Relaxed crystal structures

NaTe (Pbcn), relaxed in r2SCAN+rVV10:
{"group": "Pbcn", "cell": {"a": 15.859, "b": 9.884, "c": 9.088}, "sites": [["Na", "8d", 0.0303, 0.3192, 0.0601], ["Na", "8d", 0.1127, 0.171, 0.7413], ["Na", "8d", 0.19, 0.4853, 0.2819], ["Te", "4a", 0, 0, 0], ["Te", "4c", 0, 0.572, 0.25], ["Te", "8d", 0.1333, 0.1406, 0.3091], ["Te", "8d", 0.2464, 0.254, 0.0128]]}

RbKTe2 (Pmc21), relaxed in r2SCAN+rVV10:
{"group": "Pmc2_1", "cell": {"a": 4.784, "b": 5.679, "c": 10.844}, "sites": [["Rb", "2b", 0.5, 0.9267, 0.355], ["K", "2b", 0.5, 0.5799, 0.621], ["Te", "2a", 0, 0.8807, 0.0943], ["Te", "2a", 0, 0.5893, 0.8812]]}

RbKTe2 (Pmc21), relaxed in HSEsol:
{"group": "Pmc2_1", "cell": {"a": 4.763, "b": 5.687, "c": 10.809}, "sites": [["Rb", "2b", 0.5, 0.9293, 0.355], ["K", "2b", 0.5, 0.5766, 0.6217], ["Te", "2a", 0, 0.8771, 0.0931], ["Te", "2a", 0, 0.5898, 0.8824]]}

Cs2Te2 (Pbam), relaxed in r2SCAN+rVV10:
{"group": "Pbam", "cell": {"a": 6.075, "b": 11.538, "c": 4.993}, "sites": [["Cs", "4g", 0.1645, 0.1379, 0], ["Te", "4h", 0.1374, 0.4024, 0.5]]}

CsKTe2 (P-62m), relaxed in r2SCAN+rVV10:
{"group": "P-62m", "cell": {"a": 9.918, "c": 6.767}, "sites": [["Cs", "3f", 0.3515, 0, 0], ["K", "3g", 0.6804, 0, 0.5], ["Te", "2e", 0, 0, 0.2086], ["Te", "4h", "1/3", "2/3", 0.2949]]}

KLiTe2 (Pnma), relaxed in r2SCAN+rVV10:
{"group": "Pnma", "cell": {"a": 8.997, "b": 4.987, "c": 11.342}, "sites": [["K", "4c", 0.0845, 0.25, 0.1589], ["Li", "4c", 0.4016, 0.25, 0.9118], ["Te", "4c", 0.1564, 0.25, 0.7348], ["Te", "4c", 0.2199, 0.25, 0.4926]]}

KLiTe2 (I-4m2), relaxed in r2SCAN+rVV10:
{"group": "I-4m2", "cell": {"a": 4.761, "c": 11.291}, "sites": [["K", "2a", 0, 0, 0], ["Li", "2c", 0, 0.5, 0.25], ["Te", "4e", 0, 0, 0.3765]]}

KLiTe2 (C2), relaxed in r2SCAN+rVV10:
{"group": "C2", "cell": {"a": 6.739, "b": 6.747, "c": 6.257, "beta": 118.26}, "sites": [["K", "2a", 0, 0, 0], ["Li", "2b", 0, 0.7932, 0.5], ["Te", "4c", 0.078, 0.4861, 0.2534]]}
